Relaxed structures from a DFT study of dicobalt hexacarbonyl tert-butylacetylene adsorbed on bare Ir(111)

They can include metastable forms and reference structures, such as a clean host or a free molecule. Learned potentials proposed many of the starting structures, and made any amorphous part.

A slab (C12Co2H10Ir100O6), relaxed in r2SCAN+rVV10 with the first 50 atoms held:
130
Lattice="13.5546 0 0 -6.7773 11.7386 0 0 0 31" pbc="T T F"
Ir 0 1.565 5
Ir 2.711 1.565 5
Ir 5.422 1.565 5
Ir 8.133 1.565 5
Ir 10.844 1.565 5
Ir -1.355 3.913 5
Ir 1.355 3.913 5
Ir 4.066 3.913 5
Ir 6.777 3.913 5
Ir 9.488 3.913 5
Ir -2.711 6.261 5
Ir 0 6.261 5
Ir 2.711 6.261 5
Ir 5.422 6.261 5
Ir 8.133 6.261 5
Ir -4.066 8.608 5
Ir -1.355 8.608 5
Ir 1.355 8.608 5
Ir 4.066 8.608 5
Ir 6.777 8.608 5
Ir -5.422 10.956 5
Ir -2.711 10.956 5
Ir 0 10.956 5
Ir 2.711 10.956 5
Ir 5.422 10.956 5
Ir 1.355 0.783 7.213
Ir 4.066 0.783 7.213
Ir 6.777 0.783 7.213
Ir 9.488 0.783 7.213
Ir 12.199 0.783 7.213
Ir 0 3.13 7.213
Ir 2.711 3.13 7.213
Ir 5.422 3.13 7.213
Ir 8.133 3.13 7.213
Ir 10.844 3.13 7.213
Ir -1.355 5.478 7.213
Ir 1.355 5.478 7.213
Ir 4.066 5.478 7.213
Ir 6.777 5.478 7.213
Ir 9.488 5.478 7.213
Ir -2.711 7.826 7.213
Ir 0 7.826 7.213
Ir 2.711 7.826 7.213
Ir 5.422 7.826 7.213
Ir 8.133 7.826 7.213
Ir -4.066 10.174 7.213
Ir -1.355 10.174 7.213
Ir 1.355 10.174 7.213
Ir 4.066 10.174 7.213
Ir 6.777 10.174 7.213
Ir 2.709 0 9.387
Ir 5.42 0 9.389
Ir 8.132 0 9.39
Ir 10.843 0.001 9.389
Ir 13.552 0.001 9.39
Ir 4.065 2.348 9.389
Ir 6.776 2.349 9.393
Ir 9.488 2.349 9.391
Ir -1.355 2.35 9.388
Ir 1.353 2.352 9.396
Ir -2.708 4.697 9.388
Ir -0.002 4.707 9.411
Ir 2.706 4.698 9.393
Ir 5.421 4.697 9.389
Ir 8.132 4.697 9.39
Ir -4.067 7.047 9.387
Ir -1.348 7.038 9.411
Ir 1.342 7.036 9.416
Ir 4.061 7.043 9.396
Ir 6.777 7.045 9.388
Ir -5.423 9.392 9.391
Ir -2.71 9.388 9.396
Ir -0.002 9.387 9.391
Ir 2.707 9.388 9.391
Ir 5.42 9.393 9.389
Ir -0.002 1.559 11.566
Ir 2.713 1.562 11.565
Ir 5.424 1.565 11.566
Ir 8.134 1.564 11.566
Ir 10.844 1.565 11.565
Ir -1.367 3.899 11.563
Ir 1.363 3.899 11.567
Ir 4.08 3.907 11.563
Ir 6.779 3.912 11.567
Ir 9.485 3.909 11.567
Ir -2.738 6.253 11.561
Ir 2.729 6.261 11.567
Ir 5.426 6.26 11.565
Ir 8.133 6.261 11.565
Ir -4.072 8.609 11.565
Ir -1.358 8.626 11.569
Ir 1.362 8.625 11.564
Ir 4.074 8.614 11.565
Ir 6.778 8.608 11.566
Ir -5.42 10.956 11.566
Ir -2.712 10.96 11.564
Ir 0.003 10.962 11.566
Ir 2.713 10.961 11.564
Ir 5.423 10.955 11.565
Ir 0.008 6.27 11.764
H -1.316 6.085 13.689
C -0.12 6.339 13.803
H 1.549 3.833 13.889
H 2.818 6.216 13.894
C 1.134 8.829 14.831
C -1.624 8.918 14.815
O 2.023 9.543 14.78
O -2.499 9.649 14.804
O 11.648 2.808 14.979
C -1.717 3.929 15.005
C 1.671 3.852 14.983
C 0.431 5.986 15.008
C 2.893 6.047 14.98
C -3.179 6.303 15.098
O 9.312 6.704 15.077
H 2.623 3.365 15.209
H 3.8 5.464 15.152
Co -0.252 7.802 15.208
Co -1.494 5.684 15.296
H 0.864 3.259 15.416
C 1.668 5.29 15.511
H 3.004 7.02 15.46
C 1.743 5.255 17.037
C -0.131 8.134 16.955
C -1.483 5.582 17.062
H 2.691 4.805 17.34
H 0.941 4.652 17.463
H 1.697 6.258 17.464
O -0.055 8.386 18.066
O -1.543 5.509 18.198

A slab (C12Co2H10Ir100O6), relaxed in r2SCAN+rVV10 with the first 50 atoms held:
130
Lattice="13.5546 0 0 -6.7773 11.7386 0 0 0 31" pbc="T T F"
Ir 0 1.565 5
Ir 2.711 1.565 5
Ir 5.422 1.565 5
Ir 8.133 1.565 5
Ir 10.844 1.565 5
Ir -1.355 3.913 5
Ir 1.355 3.913 5
Ir 4.066 3.913 5
Ir 6.777 3.913 5
Ir 9.488 3.913 5
Ir -2.711 6.261 5
Ir 0 6.261 5
Ir 2.711 6.261 5
Ir 5.422 6.261 5
Ir 8.133 6.261 5
Ir -4.066 8.608 5
Ir -1.355 8.608 5
Ir 1.355 8.608 5
Ir 4.066 8.608 5
Ir 6.777 8.608 5
Ir -5.422 10.956 5
Ir -2.711 10.956 5
Ir 0 10.956 5
Ir 2.711 10.956 5
Ir 5.422 10.956 5
Ir 1.355 0.783 7.213
Ir 4.066 0.783 7.213
Ir 6.777 0.783 7.213
Ir 9.488 0.783 7.213
Ir 12.199 0.783 7.213
Ir 0 3.13 7.213
Ir 2.711 3.13 7.213
Ir 5.422 3.13 7.213
Ir 8.133 3.13 7.213
Ir 10.844 3.13 7.213
Ir -1.355 5.478 7.213
Ir 1.355 5.478 7.213
Ir 4.066 5.478 7.213
Ir 6.777 5.478 7.213
Ir 9.488 5.478 7.213
Ir -2.711 7.826 7.213
Ir 0 7.826 7.213
Ir 2.711 7.826 7.213
Ir 5.422 7.826 7.213
Ir 8.133 7.826 7.213
Ir -4.066 10.174 7.213
Ir -1.355 10.174 7.213
Ir 1.355 10.174 7.213
Ir 4.066 10.174 7.213
Ir 6.777 10.174 7.213
Ir 2.71 -0.001 9.391
Ir 5.421 0 9.393
Ir 8.131 0.001 9.394
Ir 10.842 0.001 9.394
Ir 13.553 0 9.394
Ir 1.354 2.348 9.392
Ir 4.065 2.348 9.393
Ir 6.776 2.348 9.395
Ir 9.487 2.349 9.394
Ir 12.197 2.349 9.393
Ir -2.712 4.697 9.393
Ir -0.002 4.697 9.391
Ir 2.709 4.697 9.393
Ir 5.421 4.696 9.393
Ir 8.132 4.696 9.393
Ir -4.067 7.045 9.393
Ir -1.357 7.044 9.394
Ir 1.353 7.045 9.391
Ir 4.066 7.044 9.392
Ir 6.778 7.045 9.39
Ir -5.423 9.392 9.394
Ir -2.712 9.391 9.393
Ir -0.001 9.391 9.393
Ir 2.709 9.392 9.393
Ir 5.421 9.392 9.393
Ir 0.002 1.564 11.569
Ir 2.708 1.56 11.565
Ir 5.425 1.559 11.572
Ir 8.138 1.562 11.569
Ir 10.846 1.564 11.569
Ir -1.353 3.912 11.569
Ir 1.348 3.909 11.564
Ir 4.073 3.909 11.565
Ir 6.784 3.914 11.571
Ir 9.491 3.911 11.569
Ir -2.709 6.259 11.568
Ir 0.003 6.259 11.569
Ir 2.711 6.269 11.564
Ir 5.425 6.265 11.565
Ir 8.136 6.26 11.568
Ir -4.064 8.607 11.568
Ir -1.353 8.607 11.569
Ir 1.357 8.607 11.569
Ir 4.069 8.607 11.569
Ir 6.779 8.608 11.567
Ir -5.42 10.955 11.568
Ir -2.709 10.954 11.568
Ir 0.003 10.954 11.569
Ir 2.713 10.955 11.569
Ir 5.424 10.955 11.569
H 3.488 4.242 13.579
H 5.265 1.69 14.164
H 6.602 3.93 14.22
C 3.618 4.166 14.665
O 2.027 0.741 15.028
O 5.912 7.16 15.02
C 5.52 1.571 15.227
O -0.169 4.51 15.232
O 1.553 7.356 15.234
H 6.472 1.038 15.284
H 7.721 3.116 15.325
C 6.808 3.713 15.277
C 2.212 1.802 15.41
C 5.058 6.505 15.407
C 0.847 4.095 15.544
C 2.394 6.65 15.547
H 4.75 0.954 15.692
C 4.377 3.705 15.665
H 6.987 4.659 15.79
C 5.642 2.94 15.912
Co 2.445 3.435 16.007
Co 3.722 5.542 16.008
C 5.905 2.748 17.405
H 6.837 2.2 17.554
C 2.393 3.144 17.766
C 3.961 5.724 17.767
H 5.098 2.182 17.873
H 5.991 3.71 17.913
O 2.373 2.957 18.892
O 4.121 5.831 18.892

A slab (C12Co2H10Ir100O6), relaxed in r2SCAN+rVV10 with the first 50 atoms held:
130
Lattice="13.5546 0 0 -6.7773 11.7386 0 0 0 31" pbc="T T F"
Ir 0 1.565 5
Ir 2.711 1.565 5
Ir 5.422 1.565 5
Ir 8.133 1.565 5
Ir 10.844 1.565 5
Ir -1.355 3.913 5
Ir 1.355 3.913 5
Ir 4.066 3.913 5
Ir 6.777 3.913 5
Ir 9.488 3.913 5
Ir -2.711 6.261 5
Ir 0 6.261 5
Ir 2.711 6.261 5
Ir 5.422 6.261 5
Ir 8.133 6.261 5
Ir -4.066 8.608 5
Ir -1.355 8.608 5
Ir 1.355 8.608 5
Ir 4.066 8.608 5
Ir 6.777 8.608 5
Ir -5.422 10.956 5
Ir -2.711 10.956 5
Ir 0 10.956 5
Ir 2.711 10.956 5
Ir 5.422 10.956 5
Ir 1.355 0.783 7.213
Ir 4.066 0.783 7.213
Ir 6.777 0.783 7.213
Ir 9.488 0.783 7.213
Ir 12.199 0.783 7.213
Ir 0 3.13 7.213
Ir 2.711 3.13 7.213
Ir 5.422 3.13 7.213
Ir 8.133 3.13 7.213
Ir 10.844 3.13 7.213
Ir -1.355 5.478 7.213
Ir 1.355 5.478 7.213
Ir 4.066 5.478 7.213
Ir 6.777 5.478 7.213
Ir 9.488 5.478 7.213
Ir -2.711 7.826 7.213
Ir 0 7.826 7.213
Ir 2.711 7.826 7.213
Ir 5.422 7.826 7.213
Ir 8.133 7.826 7.213
Ir -4.066 10.174 7.213
Ir -1.355 10.174 7.213
Ir 1.355 10.174 7.213
Ir 4.066 10.174 7.213
Ir 6.777 10.174 7.213
Ir 2.708 0.011 9.378
Ir 5.424 0 9.383
Ir 13.551 0.004 9.381
Ir 9.491 2.347 9.382
Ir -1.349 2.359 9.382
Ir 1.357 2.376 9.416
Ir 4.06 2.351 9.373
Ir 6.776 2.353 9.383
Ir -2.701 4.699 9.386
Ir 0.007 4.706 9.419
Ir 2.711 4.7 9.401
Ir 5.419 4.699 9.392
Ir 8.13 4.7 9.385
Ir -1.335 7.04 9.403
Ir 1.35 7.044 9.439
Ir 4.065 7.041 9.405
Ir 6.77 7.043 9.386
Ir 9.485 7.042 9.381
Ir -2.703 9.387 9.388
Ir 0.016 9.371 9.405
Ir 2.706 9.38 9.419
Ir 5.399 9.372 9.419
Ir 8.122 9.386 9.379
Ir 1.359 11.727 9.386
Ir 4.062 11.728 9.381
Ir 2.731 1.543 11.546
Ir -2.775 6.251 11.55
Ir -1.404 8.644 11.545
Ir 6.808 8.639 11.543
Ir -0.021 1.541 11.556
Ir 5.413 1.572 11.551
Ir 8.133 1.564 11.556
Ir 10.839 1.568 11.558
Ir -1.389 3.88 11.555
Ir 4.085 3.894 11.64
Ir 6.817 3.852 11.55
Ir 9.488 3.905 11.559
Ir 2.692 6.269 11.596
Ir 8.146 6.269 11.595
Ir -4.067 8.632 11.554
Ir -5.418 10.96 11.557
Ir -2.726 10.954 11.554
Ir -0.021 11.007 11.552
Ir 2.718 11.001 11.554
Ir 5.436 10.99 11.557
Ir 5.43 6.247 11.687
Ir 1.34 3.839 11.764
Ir -0.061 6.257 11.841
Ir 4.114 8.664 11.761
Ir 1.327 8.669 11.855
H 6.825 6.202 12.782
C 4.062 5.447 12.977
C -0.774 6.448 13.53
C 0.909 9.123 13.589
C 1.503 3.489 13.71
C 4.46 8.775 13.706
Co 1.793 5.379 13.783
Co 3.061 7.449 13.799
H 5.853 3.914 14.325
C 3.671 5.631 14.311
O 1.486 2.618 14.494
O -1.3 6.64 14.539
O 5.148 9.324 14.479
O 0.525 9.471 14.62
H 4.383 3.071 14.841
H 6.19 6.385 14.882
C 5.135 3.805 15.142
C 1.096 5.396 15.374
C 2.793 7.944 15.433
C 4.489 5.155 15.507
C 5.609 6.176 15.781
H 5.667 3.415 16.013
H 5.213 7.119 16.158
O 0.573 5.411 16.389
H 6.283 5.763 16.535
O 2.613 8.294 16.507
H 2.95 4.15 16.668
C 3.673 4.959 16.782
H 3.15 5.864 17.088
H 4.352 4.684 17.59

A slab (C12Co2H10Ir100O6), relaxed in r2SCAN+rVV10 with the first 50 atoms held:
130
Lattice="13.5546 0 0 -6.7773 11.7386 0 0 0 31" pbc="T T F"
Ir 0 1.565 5
Ir 2.711 1.565 5
Ir 5.422 1.565 5
Ir 8.133 1.565 5
Ir 10.844 1.565 5
Ir -1.355 3.913 5
Ir 1.355 3.913 5
Ir 4.066 3.913 5
Ir 6.777 3.913 5
Ir 9.488 3.913 5
Ir -2.711 6.261 5
Ir 0 6.261 5
Ir 2.711 6.261 5
Ir 5.422 6.261 5
Ir 8.133 6.261 5
Ir -4.066 8.608 5
Ir -1.355 8.608 5
Ir 1.355 8.608 5
Ir 4.066 8.608 5
Ir 6.777 8.608 5
Ir -5.422 10.956 5
Ir -2.711 10.956 5
Ir 0 10.956 5
Ir 2.711 10.956 5
Ir 5.422 10.956 5
Ir 1.355 0.783 7.213
Ir 4.066 0.783 7.213
Ir 6.777 0.783 7.213
Ir 9.488 0.783 7.213
Ir 12.199 0.783 7.213
Ir 0 3.13 7.213
Ir 2.711 3.13 7.213
Ir 5.422 3.13 7.213
Ir 8.133 3.13 7.213
Ir 10.844 3.13 7.213
Ir -1.355 5.478 7.213
Ir 1.355 5.478 7.213
Ir 4.066 5.478 7.213
Ir 6.777 5.478 7.213
Ir 9.488 5.478 7.213
Ir -2.711 7.826 7.213
Ir 0 7.826 7.213
Ir 2.711 7.826 7.213
Ir 5.422 7.826 7.213
Ir 8.133 7.826 7.213
Ir -4.066 10.174 7.213
Ir -1.355 10.174 7.213
Ir 1.355 10.174 7.213
Ir 4.066 10.174 7.213
Ir 6.777 10.174 7.213
Ir 2.718 0.003 9.383
Ir 5.43 0.008 9.386
Ir 8.125 0.007 9.384
Ir 10.84 0.002 9.38
Ir 1.367 2.347 9.382
Ir 12.193 2.349 9.383
Ir 4.08 2.36 9.412
Ir 6.777 2.362 9.38
Ir 9.476 2.362 9.408
Ir 0.002 4.691 9.384
Ir 2.742 4.683 9.418
Ir 5.438 4.716 9.434
Ir 8.123 4.711 9.425
Ir 10.819 4.687 9.413
Ir -1.365 7.034 9.385
Ir 1.368 7.037 9.388
Ir 4.079 7.029 9.398
Ir 6.779 7.036 9.419
Ir 9.478 7.03 9.4
Ir -2.713 9.392 9.379
Ir -0.001 9.394 9.371
Ir 2.713 9.387 9.381
Ir 5.426 9.379 9.382
Ir 8.133 9.381 9.378
Ir -6.775 11.737 9.378
Ir 10.861 1.533 11.546
Ir -1.322 3.91 11.55
Ir 4.039 8.655 11.55
Ir 6.782 8.663 11.543
Ir 0.011 10.898 11.55
Ir 2.655 1.549 11.569
Ir 5.432 1.538 11.633
Ir 8.156 1.517 11.638
Ir -0.001 1.559 11.554
Ir 1.326 3.903 11.553
Ir 6.783 3.933 11.592
Ir -2.665 6.281 11.556
Ir -0.001 6.27 11.555
Ir 2.666 6.274 11.555
Ir -1.347 8.607 11.556
Ir 1.346 8.603 11.555
Ir -4.044 8.65 11.551
Ir -2.714 10.918 11.586
Ir -5.446 10.954 11.555
Ir 2.71 10.954 11.555
Ir 5.425 10.962 11.552
Ir 3.987 3.919 11.776
Ir 9.571 3.904 11.757
Ir 5.378 6.302 11.85
Ir 8.179 6.308 11.856
H 4.071 0.727 12.613
C 6.807 2.326 12.925
C 5.176 7.013 13.538
C 8.316 6.921 13.587
C 3.795 3.586 13.726
C 9.85 3.639 13.691
Co 8.013 4.221 13.79
Co 5.583 4.25 13.78
H 6.215 0.028 14.275
C 6.778 2.753 14.266
O 3.033 3.164 14.51
O 10.671 3.312 14.462
H 8.605 0.84 14.634
O 8.4 7.431 14.619
O 5.051 7.541 14.557
H 4.848 0.939 14.949
C 5.869 0.601 15.14
C 6.805 1.784 15.443
C 8.346 4.696 15.421
C 5.298 4.839 15.389
C 8.241 1.243 15.583
H 8.933 2.016 15.916
H -0.926 11.671 16.003
H 8.244 0.438 16.321
O 5.09 5.281 16.421
O 8.605 5.027 16.483
C 6.363 2.393 16.771
H 5.301 2.643 16.755
H 6.931 3.28 17.043
H 6.513 1.654 17.56

A slab (C12Co2H10Ir100O6), relaxed in rev-vdW-DF2 with the first 50 atoms held:
130
Lattice="13.6427 0 0 -6.8213 11.8149 0 0 0 31.2015" pbc="T T F"
Ir 0 1.575 5.032
Ir 2.729 1.575 5.032
Ir 5.457 1.575 5.032
Ir 8.186 1.575 5.032
Ir 10.914 1.575 5.032
Ir -1.364 3.938 5.032
Ir 1.364 3.938 5.032
Ir 4.092 3.938 5.032
Ir 6.821 3.938 5.032
Ir 9.55 3.938 5.032
Ir -2.729 6.302 5.032
Ir 0 6.302 5.032
Ir 2.729 6.302 5.032
Ir 5.457 6.302 5.032
Ir 8.186 6.302 5.032
Ir -4.092 8.664 5.032
Ir -1.364 8.664 5.032
Ir 1.364 8.664 5.032
Ir 4.092 8.664 5.032
Ir 6.821 8.664 5.032
Ir -5.457 11.027 5.032
Ir -2.729 11.027 5.032
Ir 0 11.027 5.032
Ir 2.729 11.027 5.032
Ir 5.457 11.027 5.032
Ir 1.364 0.788 7.26
Ir 4.092 0.788 7.26
Ir 6.821 0.788 7.26
Ir 9.55 0.788 7.26
Ir 12.278 0.788 7.26
Ir 0 3.15 7.26
Ir 2.729 3.15 7.26
Ir 5.457 3.15 7.26
Ir 8.186 3.15 7.26
Ir 10.914 3.15 7.26
Ir -1.364 5.514 7.26
Ir 1.364 5.514 7.26
Ir 4.092 5.514 7.26
Ir 6.821 5.514 7.26
Ir 9.55 5.514 7.26
Ir -2.729 7.877 7.26
Ir 0 7.877 7.26
Ir 2.729 7.877 7.26
Ir 5.457 7.877 7.26
Ir 8.186 7.877 7.26
Ir -4.092 10.24 7.26
Ir -1.364 10.24 7.26
Ir 1.364 10.24 7.26
Ir 4.092 10.24 7.26
Ir 6.821 10.24 7.26
Ir 2.726 0 9.447
Ir 5.455 0 9.45
Ir 8.185 0 9.45
Ir 10.913 0.001 9.449
Ir 13.64 0.001 9.45
Ir -1.364 2.366 9.448
Ir 4.091 2.364 9.449
Ir -2.726 4.728 9.449
Ir 5.456 4.728 9.449
Ir -4.093 7.092 9.447
Ir 6.82 7.09 9.448
Ir 5.455 9.454 9.45
Ir 1.362 2.367 9.456
Ir 6.82 2.364 9.453
Ir 9.549 2.365 9.451
Ir -0.003 4.739 9.472
Ir 2.723 4.728 9.453
Ir 8.184 4.727 9.45
Ir -1.356 7.083 9.473
Ir 1.348 7.081 9.479
Ir 4.087 7.088 9.456
Ir -2.728 9.449 9.455
Ir -0.002 9.448 9.452
Ir 2.724 9.448 9.451
Ir -5.459 9.453 9.45
Ir -0.003 1.569 11.641
Ir 2.73 1.572 11.639
Ir 5.458 1.575 11.642
Ir 8.186 1.575 11.641
Ir 10.914 1.575 11.64
Ir -1.377 3.924 11.638
Ir 1.372 3.925 11.642
Ir 4.105 3.932 11.637
Ir 6.822 3.938 11.642
Ir 9.545 3.935 11.642
Ir -2.757 6.294 11.638
Ir 2.746 6.301 11.643
Ir 5.46 6.301 11.64
Ir 8.185 6.302 11.64
Ir -4.099 8.666 11.639
Ir -1.369 8.683 11.645
Ir 1.37 8.681 11.641
Ir 4.099 8.67 11.64
Ir 6.821 8.664 11.641
Ir -5.457 11.027 11.641
Ir -2.73 11.031 11.638
Ir 0.002 11.034 11.64
Ir 2.73 11.032 11.639
Ir 5.457 11.027 11.64
Ir 0.009 6.31 11.846
H -1.331 6.167 13.775
C -0.125 6.377 13.897
H 1.469 3.802 13.981
H 2.837 6.144 14
C 1.238 8.84 14.94
C -1.533 9.032 14.93
O 2.159 9.528 14.912
O -2.382 9.807 14.937
O 11.585 2.892 15.132
C 1.586 3.818 15.084
C -1.816 4.013 15.139
C 0.421 6.004 15.106
C 2.893 5.973 15.095
C -3.202 6.44 15.222
O 9.38 6.87 15.216
H 2.524 3.293 15.319
H 3.781 5.35 15.28
Co -0.194 7.857 15.31
Co -1.523 5.769 15.411
H 0.75 3.25 15.515
C 1.631 5.26 15.616
H 3.037 6.948 15.58
C 1.698 5.217 17.148
C -0.054 8.195 17.066
C -1.521 5.676 17.188
H 2.632 4.725 17.456
H 0.865 4.641 17.572
H 1.692 6.227 17.581
O 0.04 8.468 18.18
O -1.603 5.607 18.332

A slab (C12Co2H10Ir100O6), relaxed in vdW-DF2 with the first 50 atoms held:
130
Lattice="14.0913 0 0 -7.0457 12.2034 0 0 0 32.2276" pbc="T T F"
Ir 0 1.627 5.198
Ir 2.818 1.627 5.198
Ir 5.637 1.627 5.198
Ir 8.455 1.627 5.198
Ir 11.273 1.627 5.198
Ir -1.409 4.068 5.198
Ir 1.409 4.068 5.198
Ir 4.227 4.068 5.198
Ir 7.045 4.068 5.198
Ir 9.864 4.068 5.198
Ir -2.818 6.509 5.198
Ir 0 6.509 5.198
Ir 2.818 6.509 5.198
Ir 5.637 6.509 5.198
Ir 8.455 6.509 5.198
Ir -4.227 8.949 5.198
Ir -1.409 8.949 5.198
Ir 1.409 8.949 5.198
Ir 4.227 8.949 5.198
Ir 7.045 8.949 5.198
Ir -5.637 11.39 5.198
Ir -2.818 11.39 5.198
Ir 0 11.39 5.198
Ir 2.818 11.39 5.198
Ir 5.637 11.39 5.198
Ir 1.409 0.814 7.499
Ir 4.227 0.814 7.499
Ir 7.045 0.814 7.499
Ir 9.864 0.814 7.499
Ir 12.682 0.814 7.499
Ir 0 3.254 7.499
Ir 2.818 3.254 7.499
Ir 5.637 3.254 7.499
Ir 8.455 3.254 7.499
Ir 11.273 3.254 7.499
Ir -1.409 5.695 7.499
Ir 1.409 5.695 7.499
Ir 4.227 5.695 7.499
Ir 7.045 5.695 7.499
Ir 9.864 5.695 7.499
Ir -2.818 8.136 7.499
Ir 0 8.136 7.499
Ir 2.818 8.136 7.499
Ir 5.637 8.136 7.499
Ir 8.455 8.136 7.499
Ir -4.227 10.577 7.499
Ir -1.409 10.577 7.499
Ir 1.409 10.577 7.499
Ir 4.227 10.577 7.499
Ir 7.045 10.577 7.499
Ir 2.814 0.002 9.752
Ir 5.633 0.001 9.753
Ir 8.452 0.001 9.753
Ir 11.269 0.003 9.753
Ir 14.086 0.003 9.754
Ir -1.411 2.446 9.753
Ir 1.403 2.447 9.76
Ir 4.222 2.443 9.753
Ir 7.042 2.443 9.756
Ir 9.862 2.444 9.754
Ir -2.814 4.887 9.753
Ir -0.006 4.899 9.775
Ir 2.808 4.886 9.755
Ir 5.632 4.885 9.752
Ir 8.452 4.884 9.754
Ir -4.23 7.328 9.752
Ir -1.402 7.316 9.773
Ir 1.38 7.31 9.791
Ir 4.216 7.324 9.76
Ir 7.042 7.324 9.753
Ir -2.822 9.761 9.759
Ir -0.004 9.757 9.754
Ir 2.811 9.759 9.756
Ir 5.631 9.765 9.753
Ir 8.451 9.765 9.754
Ir -0.003 1.622 12.022
Ir 2.817 1.629 12.021
Ir 5.635 1.628 12.022
Ir 8.455 1.627 12.022
Ir 11.273 1.632 12.022
Ir -1.42 4.062 12.019
Ir 1.413 4.06 12.018
Ir 4.241 4.062 12.018
Ir 7.045 4.069 12.023
Ir 9.859 4.065 12.023
Ir -2.844 6.502 12.013
Ir 2.831 6.507 12.02
Ir 5.635 6.509 12.022
Ir 8.458 6.511 12.022
Ir -4.235 8.952 12.02
Ir -1.411 8.967 12.019
Ir 1.409 8.966 12.02
Ir 4.235 8.957 12.022
Ir 7.043 8.95 12.023
Ir -5.638 11.392 12.023
Ir -2.819 11.391 12.02
Ir 0.001 11.399 12.022
Ir 2.817 11.394 12.021
Ir 5.636 11.39 12.022
Ir 0.025 6.522 12.371
H -1.321 6.386 14.405
H 2.87 6.392 14.543
C -0.157 6.543 14.471
H 1.572 3.983 14.574
O 2.029 9.847 15.44
O -2.596 9.921 15.481
O 12.164 2.883 15.612
C 2.924 6.258 15.627
C 1.138 9.129 15.56
C -1.706 9.198 15.562
C -1.76 4.014 15.684
C 1.695 4.03 15.661
C 0.41 6.192 15.677
H 3.827 5.682 15.845
C -3.322 6.435 15.848
O 9.695 6.829 15.791
H 2.651 3.561 15.907
Co -0.279 8.063 15.979
H 0.898 3.439 16.117
Co -1.564 5.826 16.054
H 3.023 7.242 16.087
C 1.678 5.498 16.173
C 1.777 5.473 17.719
C -0.149 8.358 17.795
C -1.539 5.683 17.874
H 2.721 5.008 18.01
H 1.757 6.479 18.141
H 0.97 4.888 18.164
O -0.076 8.598 18.918
O -1.605 5.578 19.016

A slab (C12Co2H10Ir100O6), relaxed in rev-vdW-DF2 with the first 50 atoms held:
130
Lattice="13.6427 0 0 -6.8213 11.8149 0 0 0 31.2015" pbc="T T F"
Ir 0 1.575 5.032
Ir 2.729 1.575 5.032
Ir 5.457 1.575 5.032
Ir 8.186 1.575 5.032
Ir 10.914 1.575 5.032
Ir -1.364 3.938 5.032
Ir 1.364 3.938 5.032
Ir 4.092 3.938 5.032
Ir 6.821 3.938 5.032
Ir 9.55 3.938 5.032
Ir -2.729 6.302 5.032
Ir 0 6.302 5.032
Ir 2.729 6.302 5.032
Ir 5.457 6.302 5.032
Ir 8.186 6.302 5.032
Ir -4.092 8.664 5.032
Ir -1.364 8.664 5.032
Ir 1.364 8.664 5.032
Ir 4.092 8.664 5.032
Ir 6.821 8.664 5.032
Ir -5.457 11.027 5.032
Ir -2.729 11.027 5.032
Ir 0 11.027 5.032
Ir 2.729 11.027 5.032
Ir 5.457 11.027 5.032
Ir 1.364 0.788 7.26
Ir 4.092 0.788 7.26
Ir 6.821 0.788 7.26
Ir 9.55 0.788 7.26
Ir 12.278 0.788 7.26
Ir 0 3.15 7.26
Ir 2.729 3.15 7.26
Ir 5.457 3.15 7.26
Ir 8.186 3.15 7.26
Ir 10.914 3.15 7.26
Ir -1.364 5.514 7.26
Ir 1.364 5.514 7.26
Ir 4.092 5.514 7.26
Ir 6.821 5.514 7.26
Ir 9.55 5.514 7.26
Ir -2.729 7.877 7.26
Ir 0 7.877 7.26
Ir 2.729 7.877 7.26
Ir 5.457 7.877 7.26
Ir 8.186 7.877 7.26
Ir -4.092 10.24 7.26
Ir -1.364 10.24 7.26
Ir 1.364 10.24 7.26
Ir 4.092 10.24 7.26
Ir 6.821 10.24 7.26
Ir 0.001 -0.001 9.439
Ir 2.735 0.003 9.444
Ir 5.464 0.009 9.448
Ir 8.178 0.009 9.446
Ir 10.911 0.002 9.44
Ir 1.375 2.362 9.442
Ir 6.821 2.377 9.44
Ir 12.272 2.364 9.443
Ir 0.001 4.722 9.444
Ir -1.373 7.08 9.445
Ir 1.376 7.082 9.447
Ir 2.73 9.448 9.441
Ir 5.46 9.441 9.442
Ir 8.185 9.443 9.44
Ir -2.731 9.453 9.439
Ir -0.001 9.454 9.432
Ir 4.106 2.377 9.476
Ir 9.537 2.379 9.471
Ir 2.759 4.714 9.478
Ir 5.471 4.747 9.498
Ir 8.176 4.743 9.489
Ir 10.889 4.718 9.473
Ir 4.106 7.076 9.46
Ir 6.823 7.082 9.482
Ir 9.539 7.076 9.462
Ir 10.931 1.544 11.621
Ir -0.002 1.569 11.629
Ir 2.671 1.56 11.644
Ir -1.332 3.935 11.623
Ir 1.333 3.929 11.627
Ir -2.683 6.321 11.631
Ir -0.002 6.311 11.63
Ir 2.682 6.315 11.63
Ir -4.071 8.708 11.625
Ir -1.356 8.664 11.631
Ir 1.354 8.659 11.63
Ir 4.065 8.712 11.624
Ir 6.824 8.722 11.619
Ir -5.482 11.027 11.631
Ir 0.011 10.97 11.626
Ir 2.727 11.026 11.63
Ir 5.46 11.034 11.627
Ir 5.465 1.548 11.704
Ir 8.212 1.526 11.712
Ir 6.826 3.962 11.665
Ir -2.732 10.989 11.659
Ir 4.011 3.944 11.848
Ir 9.634 3.929 11.831
Ir 5.414 6.342 11.918
Ir 8.23 6.349 11.922
H 4.093 0.731 12.697
C 6.85 2.348 12.999
C 5.21 7.065 13.618
C 8.38 6.977 13.663
C 3.818 3.615 13.816
C 9.912 3.683 13.785
Co 5.613 4.275 13.865
Co 8.066 4.253 13.872
C 6.823 2.768 14.345
H 6.196 0.051 14.356
O 3.045 3.194 14.603
O 10.743 3.365 14.56
O 5.088 7.594 14.645
H 8.619 0.802 14.677
O 8.474 7.495 14.698
H 4.854 0.992 15.072
C 5.88 0.63 15.237
C 6.85 1.797 15.527
C 8.393 4.742 15.512
C 5.321 4.865 15.484
C 8.281 1.22 15.639
H 9.005 1.98 15.961
H -0.952 11.766 16.103
H 8.279 0.41 16.384
O 5.1 5.306 16.524
O 8.655 5.087 16.579
C 6.446 2.411 16.871
H 5.381 2.681 16.882
H 7.041 3.29 17.14
H 6.6 1.658 17.658
